Relaxed structures: bilayer AlSiTe3

The layers stand free in vacuum.

One layer alone (2 Al, 2 Si and 6 Te atoms), relaxed in r2SCAN+rVV10:
10
Lattice="6.8599 0 0 -3.43 5.9409 0 0 0 25.92" pbc="T T F"
Te 2.434 0 14.776
Te -1.217 2.108 14.776
Te 2.213 3.833 14.776
Si 0 0 15.399
Al 3.43 1.98 16.542
Al 0 3.961 16.542
Si 0 0 17.682
Te 4.427 0 18.307
Te 1.216 2.107 18.307
Te -2.214 3.834 18.307
